Relaxed structures from a DFT study of atomic N adsorbed on bare NiAl(110)

They can include metastable forms and reference structures, such as a clean host or a free molecule. Learned potentials proposed many of the starting structures, and made any amorphous part.

A slab (Al32NNi32), relaxed in rev-vdW-DF2 with the first 32 atoms held:
65
Lattice="11.5225 0 0 -5.7612 8.1476 0 0 0 23.1863" pbc="T T F"
Al 1.441 0 5.04
Al 4.321 0 5.04
Al 7.202 0 5.04
Al 10.082 0 5.04
Ni 0 2.037 5.04
Ni 2.88 2.037 5.04
Ni 5.761 2.037 5.04
Ni 8.641 2.037 5.04
Al -1.441 4.074 5.04
Al 1.441 4.074 5.04
Al 4.321 4.074 5.04
Al 7.202 4.074 5.04
Ni -2.88 6.111 5.04
Ni 0 6.111 5.04
Ni 2.88 6.111 5.04
Ni 5.761 6.111 5.04
Ni 0 0 7.078
Ni 2.88 0 7.078
Ni 5.761 0 7.078
Ni 8.641 0 7.078
Al -1.441 2.037 7.078
Al 1.441 2.037 7.078
Al 4.321 2.037 7.078
Al 7.202 2.037 7.078
Ni -2.88 4.074 7.078
Ni 0 4.074 7.078
Ni 2.88 4.074 7.078
Ni 5.761 4.074 7.078
Al -4.321 6.111 7.078
Al -1.441 6.111 7.078
Al 1.441 6.111 7.078
Al 4.321 6.111 7.078
Al 1.441 0 9.091
Al 4.272 0 9.071
Al 10.131 0 9.071
Ni 5.765 2.024 9.114
Ni 8.634 2.023 9.11
Ni 0.012 2.073 9.072
Ni 2.873 2.071 9.079
Al 7.197 4.05 9.09
Al -1.441 4.075 9.127
Al 1.446 4.099 9.09
Al 4.321 4.075 9.123
Ni -2.894 6.076 9.072
Ni 0.01 6.126 9.11
Ni 2.876 6.125 9.114
Ni 5.768 6.077 9.079
Al 7.201 0.001 9.228
Ni 0.064 0.007 11.035
Ni 5.806 3.998 11.046
Ni 8.59 3.991 11.044
Ni 0.053 4.158 11.044
Ni 2.836 4.15 11.047
Ni -2.945 8.143 11.035
Ni 9.052 0.015 11.133
Ni -0.41 8.135 11.133
Al -1.327 2.119 11.248
Al -1.553 6.03 11.249
Al 7.188 1.939 11.262
Al 1.447 2.073 11.251
Al 4.216 2.109 11.258
Al 4.425 6.041 11.258
Al 7.194 6.076 11.25
Al 1.454 6.21 11.265
N 7.201 0 11.486

A slab (Al32NNi32), relaxed in vdW-DF2 with the first 32 atoms held:
65
Lattice="11.7522 0 0 -5.8761 8.3101 0 0 0 23.6486" pbc="T T F"
Al 1.469 0 5.141
Al 4.407 0 5.141
Al 7.346 0 5.141
Al 10.283 0 5.141
Ni 0 2.078 5.141
Ni 2.938 2.078 5.141
Ni 5.876 2.078 5.141
Ni 8.814 2.078 5.141
Al -1.469 4.155 5.141
Al 1.469 4.155 5.141
Al 4.407 4.155 5.141
Al 7.346 4.155 5.141
Ni -2.938 6.233 5.141
Ni 0 6.233 5.141
Ni 2.938 6.233 5.141
Ni 5.876 6.233 5.141
Ni 0 0 7.219
Ni 2.938 0 7.219
Ni 5.876 0 7.219
Ni 8.814 0 7.219
Al -1.469 2.078 7.219
Al 1.469 2.078 7.219
Al 4.407 2.078 7.219
Al 7.346 2.078 7.219
Ni -2.938 4.155 7.219
Ni 0 4.155 7.219
Ni 2.938 4.155 7.219
Ni 5.876 4.155 7.219
Al -4.407 6.233 7.219
Al -1.469 6.233 7.219
Al 1.469 6.233 7.219
Al 4.407 6.233 7.219
Ni 0.008 2.118 9.244
Ni 2.935 2.114 9.25
Ni -2.947 6.194 9.244
Ni 5.879 6.197 9.25
Al 1.469 0 9.274
Al 4.356 0 9.27
Al 10.334 0 9.27
Ni 5.88 2.071 9.273
Ni 8.806 2.068 9.268
Al 7.339 4.134 9.283
Al -1.469 4.156 9.323
Al 1.476 4.177 9.283
Al 4.407 4.156 9.32
Ni 0.01 6.243 9.268
Ni 2.934 6.241 9.273
Al 7.344 0.001 9.427
Ni 0.098 0.008 11.278
Ni 8.761 4.047 11.289
Ni 5.917 4.058 11.293
Ni 0.053 4.265 11.289
Ni 2.898 4.253 11.294
Ni -3.037 8.304 11.278
Ni 9.309 0.018 11.413
Ni -0.496 8.294 11.413
Al 7.325 1.956 11.486
Al 1.478 2.13 11.492
Al -1.328 2.172 11.501
Al 4.278 2.157 11.511
Al -1.609 6.139 11.502
Al 4.536 6.155 11.511
Al 7.336 6.181 11.491
Al 1.488 6.355 11.489
N 7.344 0 11.559

A slab (Al32NNi32), relaxed in RPBE with the first 32 atoms held:
65
Lattice="11.6665 0 0 -5.8332 8.2494 0 0 0 23.4761" pbc="T T F"
Al 1.459 0 5.104
Al 4.375 0 5.104
Al 7.292 0 5.104
Al 10.208 0 5.104
Ni 0 2.063 5.104
Ni 2.916 2.063 5.104
Ni 5.833 2.063 5.104
Ni 8.749 2.063 5.104
Al -1.459 4.125 5.104
Al 1.459 4.125 5.104
Al 4.375 4.125 5.104
Al 7.292 4.125 5.104
Ni -2.916 6.188 5.104
Ni 0 6.188 5.104
Ni 2.916 6.188 5.104
Ni 5.833 6.188 5.104
Ni 0 0 7.166
Ni 2.916 0 7.166
Ni 5.833 0 7.166
Ni 8.749 0 7.166
Al -1.459 2.063 7.166
Al 1.459 2.063 7.166
Al 4.375 2.063 7.166
Al 7.292 2.063 7.166
Ni -2.916 4.125 7.166
Ni 0 4.125 7.166
Ni 2.916 4.125 7.166
Ni 5.833 4.125 7.166
Al -4.375 6.188 7.166
Al -1.459 6.188 7.166
Al 1.459 6.188 7.166
Al 4.375 6.188 7.166
Al 1.459 0 9.21
Al 4.326 0 9.192
Al 10.257 0 9.192
Ni 5.84 2.048 9.229
Ni 8.74 2.047 9.227
Ni 0.013 2.097 9.179
Ni 2.908 2.096 9.185
Al -1.459 4.126 9.246
Al 1.463 4.149 9.21
Al 4.375 4.126 9.242
Al 7.288 4.101 9.21
Ni -2.93 6.154 9.179
Ni 0.012 6.204 9.227
Ni 2.91 6.203 9.229
Ni 5.841 6.154 9.185
Al 7.291 0.001 9.328
Ni 0.06 0.007 11.186
Ni 5.88 4.045 11.197
Ni 8.696 4.038 11.197
Ni 0.054 4.213 11.197
Ni 2.87 4.206 11.198
Ni -2.977 8.245 11.186
Ni 9.14 0.014 11.281
Ni -0.39 8.238 11.281
Al 7.278 1.946 11.389
Al -1.343 2.139 11.364
Al 1.465 2.1 11.37
Al 4.267 2.129 11.372
Al -1.573 6.112 11.365
Al 4.482 6.122 11.372
Al 7.284 6.15 11.369
Al 1.471 6.304 11.392
N 7.291 0 11.708
